Relaxed structures from a DFT study of anatase TiO2 with 1 Al for Ti and 1 P for Ti in 16 formula units; lowest arrangement found, stress-free

They can include metastable forms, forms that only their symmetry keeps from distorting, and reference structures, such as a clean host or a free molecule. Many lattices were held, and may come from another functional. Learned potentials proposed many of the starting structures, and made any amorphous part.

A crystal, started in the anatase structure (1 Al, 32 O, 1 P and 14 Ti atoms), relaxed in PBEsol with the lattice free:
48
Lattice="7.4282 0.004 -0.021 0.004 7.5802 0.0133 -0.0261 0.0165 9.6473" pbc="T T T"
Ti 3.708 0.006 0.035
Ti 7.268 3.819 -0.005
Ti 0.017 0 0.055
Ti 3.635 3.817 0.129
O 5.512 3.793 0.162
O 0.058 1.909 0.428
O 0.05 5.689 0.445
O 3.641 1.89 0.45
O 3.657 5.711 0.47
O 3.801 0.006 2.025
O 7.342 0.007 1.989
O 0.157 3.799 2.007
O 3.491 3.798 2.035
Ti 0.044 1.932 2.359
Ti 3.655 1.882 2.391
Ti 0.015 5.676 2.418
Ti 3.702 5.711 2.442
O 5.57 1.985 2.788
O 5.571 5.573 2.847
O 1.842 1.752 2.86
O 1.85 5.801 2.895
O 3.71 1.919 4.394
O 0.009 2.066 4.418
O 3.727 5.775 4.434
O -0.003 5.626 4.455
Ti 5.585 1.857 4.681
Ti 1.851 1.946 4.917
Ti 1.851 5.714 4.921
Ti 5.58 5.806 4.864
O 5.658 0.078 5.159
O 1.781 0.04 5.303
O 1.987 3.831 5.308
O 5.494 3.799 5.421
O 5.475 1.906 6.765
O 1.924 1.967 6.848
O 5.509 5.827 6.754
O 1.936 5.688 6.87
P 5.476 3.46 6.963
Ti 1.847 0.03 7.244
Al 2.2 3.823 7.155
Ti 5.561 7.524 7.283
O 4.087 3.794 7.61
O -0.013 0.065 7.682
O 3.696 0.064 7.697
O 6.794 3.795 7.669
O 1.876 3.829 8.937
O 5.559 7.582 9.247
O 1.839 7.588 9.277

A crystal, started in the anatase structure (1 Al, 32 O, 1 P and 14 Ti atoms), relaxed in r2SCAN+rVV10 with the lattice free:
48
Lattice="7.4279 0.0049 -0.0193 0.0049 7.5906 0.0156 -0.0239 0.0195 9.6182" pbc="T T T"
Ti 3.706 0.01 0.037
Ti 0.014 0.004 0.059
Ti 3.642 3.827 0.128
O 5.516 3.802 0.176
O 0.056 1.914 0.42
O 3.637 1.897 0.445
O 0.047 5.699 0.438
O 3.653 5.72 0.466
O 3.819 0.009 2.021
O 7.331 0.01 1.99
O 0.182 3.807 1.996
O 3.481 3.806 2.036
Ti 0.05 1.942 2.35
Ti 3.653 1.889 2.385
Ti 0.019 5.682 2.411
Ti 3.705 5.723 2.439
O 1.844 1.744 2.848
O 5.572 2.007 2.776
O 5.574 5.569 2.837
O 1.852 5.829 2.886
O 3.712 1.906 4.389
O 0.012 2.089 4.413
O 3.731 5.794 4.43
O 0.001 5.61 4.452
Ti 5.588 1.855 4.663
Ti 1.851 1.954 4.911
Ti 1.853 5.72 4.913
Ti 5.584 5.806 4.858
O 5.68 0.077 5.127
O 1.771 0.042 5.289
O 2.012 3.839 5.293
O 5.48 3.801 5.414
O 5.503 5.849 6.741
O 5.468 1.906 6.752
O 1.921 1.981 6.836
P 5.468 3.446 6.941
O 1.936 5.69 6.86
Al 2.211 3.83 7.136
Ti 1.846 0.029 7.224
Ti 5.563 7.539 7.265
O 4.09 3.794 7.582
O 6.776 3.797 7.636
O -0.012 0.072 7.654
O 3.693 0.071 7.668
O 1.874 3.84 8.907
O 5.559 7.598 9.227
O 1.839 7.603 9.262
Ti 7.252 3.849 9.603

A crystal, started in the anatase structure (1 Al, 32 O, 1 P and 14 Ti atoms), relaxed in LDA with the lattice free:
48
Lattice="7.3783 0.0032 -0.0173 0.0032 7.499 0.0159 -0.0214 0.0198 9.5515" pbc="T T T"
Ti 0.01 0.004 0.04
Ti 3.68 0.006 0.039
Ti 3.773 3.77 0.121
O 5.508 3.74 0.155
O 0.058 1.881 0.419
O 3.58 1.875 0.441
O 0.04 5.633 0.438
O 3.606 5.643 0.46
O 0.188 3.757 1.958
O 3.513 3.755 2.046
O 3.794 7.504 2.017
O 7.284 7.505 1.998
Ti 0.027 1.901 2.344
Ti 3.622 1.872 2.373
Ti 0 5.615 2.396
Ti 3.661 5.64 2.418
O 1.822 1.723 2.84
O 5.528 1.964 2.765
O 5.531 5.501 2.826
O 1.829 5.742 2.865
O 3.68 1.885 4.363
O -0.002 2.069 4.374
O 7.369 5.557 4.397
O 3.695 5.736 4.395
Ti 5.537 1.845 4.652
Ti 5.534 5.735 4.813
Ti 1.829 1.927 4.862
Ti 1.833 5.66 4.868
O 5.631 0.074 5.135
O 1.743 0.044 5.245
O 1.98 3.793 5.249
O 5.441 3.764 5.365
O 5.443 1.903 6.717
O 5.451 5.735 6.705
O 1.906 1.951 6.79
O 1.926 5.63 6.809
P 5.443 3.458 6.911
Al 2.174 3.787 7.087
Ti 1.831 0.035 7.178
Ti 5.513 7.441 7.211
O 3.67 0.073 7.612
O 7.357 0.064 7.585
O 4.042 3.757 7.558
O 6.764 3.774 7.605
O 1.787 3.792 8.845
O 1.823 7.505 9.183
O 5.513 7.505 9.164
Ti 0.008 3.794 9.54
